Relaxed structures from a DFT study of SiHN(CH3)2 adsorbed on Si-terminated NiSi2(111)

They can include metastable forms and reference structures, such as a clean host or a free molecule. Learned potentials proposed many of the starting structures, and made any amorphous part.

A slab (C2H7NNi36Si73), relaxed in rev-vdW-DF2 with the first 54 atoms held:
119
Lattice="11.5344 0 0 -5.7672 9.9891 0 0 0 27.5" pbc="T T F"
Si 0 2.22 6
Si 3.845 2.22 6
Si 7.69 2.22 6
Si -1.922 5.55 6
Si 1.922 5.55 6
Si 5.767 5.55 6
Si -3.845 8.879 6
Si 0 8.879 6
Si 3.845 8.879 6
Ni 1.922 1.11 6.785
Ni 5.767 1.11 6.785
Ni 9.612 1.11 6.785
Ni 0 4.44 6.785
Ni 3.845 4.44 6.785
Ni 7.69 4.44 6.785
Ni -1.922 7.769 6.785
Ni 1.922 7.769 6.785
Ni 5.767 7.769 6.785
Si 0 0 7.57
Si 3.845 0 7.57
Si 7.69 0 7.57
Si -1.922 3.33 7.57
Si 1.922 3.33 7.57
Si 5.767 3.33 7.57
Si -3.845 6.659 7.57
Si 0 6.659 7.57
Si 3.845 6.659 7.57
Si 1.922 1.11 9.139
Si 5.767 1.11 9.139
Si 9.612 1.11 9.139
Si 0 4.44 9.139
Si 3.845 4.44 9.139
Si 7.69 4.44 9.139
Si -1.922 7.769 9.139
Si 1.922 7.769 9.139
Si 5.767 7.769 9.139
Ni 0 0 9.924
Ni 3.845 0 9.924
Ni 7.69 0 9.924
Ni -1.922 3.33 9.924
Ni 1.922 3.33 9.924
Ni 5.767 3.33 9.924
Ni -3.845 6.659 9.924
Ni 0 6.659 9.924
Ni 3.845 6.659 9.924
Si 0 2.22 10.709
Si 3.845 2.22 10.709
Si 7.69 2.22 10.709
Si -1.922 5.55 10.709
Si 1.922 5.55 10.709
Si 5.767 5.55 10.709
Si -3.845 8.879 10.709
Si 0 8.879 10.709
Si 3.845 8.879 10.709
Si -1.9 3.317 12.271
Si 1.955 3.319 12.272
Si 5.804 3.316 12.278
Si -3.815 6.635 12.278
Si 0.035 6.64 12.274
Si 3.879 6.64 12.269
Si -5.742 9.966 12.272
Si -1.889 9.97 12.28
Si 1.956 9.968 12.274
Ni 0.016 2.21 13.042
Ni 3.888 2.214 13.066
Ni 7.724 2.196 13.071
Ni -1.885 5.531 13.071
Ni 1.963 5.534 13.06
Ni 5.799 5.531 13.078
Ni -3.818 8.844 13.066
Ni 0.037 8.858 13.052
Ni 3.878 8.852 13.06
Si 1.951 1.093 13.737
Si 5.806 1.083 13.858
Si 9.65 1.083 13.854
Si 0.042 4.42 13.854
Si 3.881 4.426 13.871
Si 7.73 4.417 13.857
Si -1.879 7.749 13.858
Si 1.958 7.749 13.857
Si 5.797 7.745 13.871
Si 0.046 2.194 15.414
Si 1.983 5.545 15.439
Si 0.08 8.833 15.433
Si 3.88 8.829 15.439
Si 3.907 2.222 15.454
Si 7.757 2.175 15.455
Si -1.849 5.514 15.455
Si 5.824 5.517 15.46
Si -3.815 8.824 15.453
Ni 1.988 1.073 15.987
Ni 5.815 1.068 16.168
Ni 9.685 1.056 16.161
Ni 0.083 4.403 16.161
Ni 3.898 4.415 16.193
Ni 7.763 4.398 16.156
Ni -1.862 7.749 16.168
Ni 1.972 7.741 16.175
Ni 5.815 7.735 16.193
Si -1.843 3.284 16.92
Si 5.84 3.3 16.895
Si -3.783 6.611 16.895
Si 0.052 6.623 16.907
Si 3.89 6.633 16.918
Si -1.88 9.965 16.874
Si 1.98 9.963 16.907
Si 1.992 3.293 16.978
Si -5.702 9.947 16.978
Si 1.648 1.267 18.295
N 3.242 0.346 18.738
H 4.37 2.14 18.971
H -3.518 8.463 18.969
C 4.181 1.203 19.512
C -2.801 9.094 19.51
H 5.138 0.675 19.647
H -1.867 8.528 19.648
H 1.104 1.584 19.661
H 3.738 1.431 20.494
H -3.222 9.363 20.492

A slab (C2H7NNi36Si73), relaxed in rev-vdW-DF2 with the first 54 atoms held:
119
Lattice="11.5344 0 0 -5.7672 9.9891 0 0 0 27.5" pbc="T T F"
Si 0 2.22 6
Si 3.845 2.22 6
Si 7.69 2.22 6
Si -1.922 5.55 6
Si 1.922 5.55 6
Si 5.767 5.55 6
Si -3.845 8.879 6
Si 0 8.879 6
Si 3.845 8.879 6
Ni 1.922 1.11 6.785
Ni 5.767 1.11 6.785
Ni 9.612 1.11 6.785
Ni 0 4.44 6.785
Ni 3.845 4.44 6.785
Ni 7.69 4.44 6.785
Ni -1.922 7.769 6.785
Ni 1.922 7.769 6.785
Ni 5.767 7.769 6.785
Si 0 0 7.57
Si 3.845 0 7.57
Si 7.69 0 7.57
Si -1.922 3.33 7.57
Si 1.922 3.33 7.57
Si 5.767 3.33 7.57
Si -3.845 6.659 7.57
Si 0 6.659 7.57
Si 3.845 6.659 7.57
Si 1.922 1.11 9.139
Si 5.767 1.11 9.139
Si 9.612 1.11 9.139
Si 0 4.44 9.139
Si 3.845 4.44 9.139
Si 7.69 4.44 9.139
Si -1.922 7.769 9.139
Si 1.922 7.769 9.139
Si 5.767 7.769 9.139
Ni 0 0 9.924
Ni 3.845 0 9.924
Ni 7.69 0 9.924
Ni -1.922 3.33 9.924
Ni 1.922 3.33 9.924
Ni 5.767 3.33 9.924
Ni -3.845 6.659 9.924
Ni 0 6.659 9.924
Ni 3.845 6.659 9.924
Si 0 2.22 10.709
Si 3.845 2.22 10.709
Si 7.69 2.22 10.709
Si -1.922 5.55 10.709
Si 1.922 5.55 10.709
Si 5.767 5.55 10.709
Si -3.845 8.879 10.709
Si 0 8.879 10.709
Si 3.845 8.879 10.709
Si -1.888 3.309 12.272
Si 1.953 3.314 12.274
Si 5.804 3.308 12.274
Si -3.813 6.64 12.272
Si 0.035 6.637 12.266
Si 3.875 6.648 12.277
Si -5.739 9.974 12.275
Si -1.89 9.97 12.271
Si 1.956 9.968 12.273
Ni 0.033 2.205 13.075
Ni 3.88 2.204 13.057
Ni 7.731 2.195 13.071
Ni -1.882 5.529 13.052
Ni 1.959 5.532 13.07
Ni 5.798 5.527 13.054
Ni -3.811 8.861 13.056
Ni 0.033 8.851 13.05
Ni 3.874 8.868 13.085
Si 1.966 1.09 13.845
Si 5.802 1.082 13.832
Si 7.73 4.423 13.836
Si -1.888 7.743 13.847
Si 5.807 7.743 13.843
Si 9.655 1.093 13.872
Si 0.039 4.424 13.86
Si 3.884 4.418 13.856
Si 1.957 7.747 13.861
Si 3.918 2.183 15.437
Si 7.748 2.179 15.446
Si -1.86 5.533 15.428
Si 5.831 5.505 15.434
Si -3.788 8.847 15.43
Si 0.016 8.814 15.421
Si 0.051 2.205 15.459
Si 1.983 5.518 15.452
Si 3.879 8.853 15.473
Ni 5.829 1.049 16.12
Ni 1.989 1.086 16.147
Ni 7.764 4.402 16.128
Ni 5.817 7.73 16.142
Ni 9.682 1.086 16.216
Ni 0.063 4.42 16.169
Ni 3.913 4.4 16.161
Ni -1.894 7.734 16.163
Ni 1.964 7.727 16.171
Si 1.988 3.301 16.886
Si 5.838 3.283 16.909
Si -3.8 6.607 16.875
Si 0.04 6.636 16.909
Si 3.9 6.617 16.895
Si -5.66 9.94 16.861
Si -1.853 9.961 16.89
Si -1.84 3.336 16.964
Si 1.932 9.899 16.954
Si 8.865 1.339 18.437
H 7.81 2.329 18.837
H 4.13 8.8 19.255
H 5.645 9.569 19.812
N 9.676 0.819 19.858
C 4.551 9.513 19.98
H -0.342 2.021 20.747
H 9.557 2.738 20.725
C 10.113 1.798 20.845
H 4.383 9.105 20.993
H 9.932 1.416 21.864

A slab (C2H7NNi36Si73), relaxed in rev-vdW-DF2 with the first 54 atoms held:
119
Lattice="11.5344 0 0 -5.7672 9.9891 0 0 0 27.5" pbc="T T F"
Si 0 2.22 6
Si 3.845 2.22 6
Si 7.69 2.22 6
Si -1.922 5.55 6
Si 1.922 5.55 6
Si 5.767 5.55 6
Si -3.845 8.879 6
Si 0 8.879 6
Si 3.845 8.879 6
Ni 1.922 1.11 6.785
Ni 5.767 1.11 6.785
Ni 9.612 1.11 6.785
Ni 0 4.44 6.785
Ni 3.845 4.44 6.785
Ni 7.69 4.44 6.785
Ni -1.922 7.769 6.785
Ni 1.922 7.769 6.785
Ni 5.767 7.769 6.785
Si 0 0 7.57
Si 3.845 0 7.57
Si 7.69 0 7.57
Si -1.922 3.33 7.57
Si 1.922 3.33 7.57
Si 5.767 3.33 7.57
Si -3.845 6.659 7.57
Si 0 6.659 7.57
Si 3.845 6.659 7.57
Si 1.922 1.11 9.139
Si 5.767 1.11 9.139
Si 9.612 1.11 9.139
Si 0 4.44 9.139
Si 3.845 4.44 9.139
Si 7.69 4.44 9.139
Si -1.922 7.769 9.139
Si 1.922 7.769 9.139
Si 5.767 7.769 9.139
Ni 0 0 9.924
Ni 3.845 0 9.924
Ni 7.69 0 9.924
Ni -1.922 3.33 9.924
Ni 1.922 3.33 9.924
Ni 5.767 3.33 9.924
Ni -3.845 6.659 9.924
Ni 0 6.659 9.924
Ni 3.845 6.659 9.924
Si 0 2.22 10.709
Si 3.845 2.22 10.709
Si 7.69 2.22 10.709
Si -1.922 5.55 10.709
Si 1.922 5.55 10.709
Si 5.767 5.55 10.709
Si -3.845 8.879 10.709
Si 0 8.879 10.709
Si 3.845 8.879 10.709
Si -1.873 3.3 12.275
Si 1.938 3.301 12.275
Si 5.8 3.313 12.28
Si -3.815 6.633 12.281
Si 0.031 6.634 12.272
Si 3.879 6.632 12.281
Si -5.736 9.976 12.277
Si -1.903 9.978 12.271
Si 1.966 9.977 12.272
Ni 3.862 2.204 13.049
Ni 7.743 2.202 13.05
Ni -1.876 5.513 13.048
Ni 1.944 5.513 13.048
Ni -3.816 8.864 13.048
Ni 0.033 8.869 13.043
Ni 3.883 8.863 13.048
Ni 0.036 2.188 13.135
Ni 5.801 5.524 13.068
Si 5.803 1.112 13.774
Si -1.891 7.738 13.796
Si 1.962 7.739 13.794
Si 1.974 1.076 13.919
Si 9.637 1.076 13.917
Si 0.036 4.419 13.916
Si 3.871 4.414 13.855
Si 7.737 4.414 13.858
Si 5.804 7.753 13.852
Si -1.87 5.497 15.442
Si 1.976 5.496 15.443
Si -3.799 8.838 15.44
Si 3.906 8.838 15.44
Si 0.053 8.872 15.395
Si 0.052 2.183 15.531
Si 3.883 2.2 15.45
Si 7.759 2.2 15.451
Si 5.821 5.503 15.455
Ni 5.821 1.14 16.025
Ni -1.87 7.716 16.061
Ni 1.977 7.715 16.059
Ni 9.641 1.049 16.249
Ni 2 1.05 16.248
Ni 3.887 4.41 16.163
Ni 7.756 4.411 16.165
Ni 5.821 7.73 16.156
Ni 0.054 4.43 16.257
Si -1.884 3.297 16.932
Si 1.99 3.296 16.935
Si 5.819 3.294 16.913
Si -3.779 6.635 16.873
Si 3.885 6.633 16.869
Si 0.054 6.718 16.936
Si -5.713 9.931 16.921
Si -1.747 9.887 16.981
Si 1.853 9.885 16.98
Si 0.054 9.354 18.505
N 0.054 7.446 18.802
H -2.058 7.38 19.048
H 2.167 7.378 19.049
H -1.193 5.912 19.593
H 1.299 5.911 19.593
C -1.156 7.014 19.555
C 1.264 7.012 19.555
H 0.055 9.861 19.926
H -1.116 7.413 20.58
H 1.224 7.412 20.58
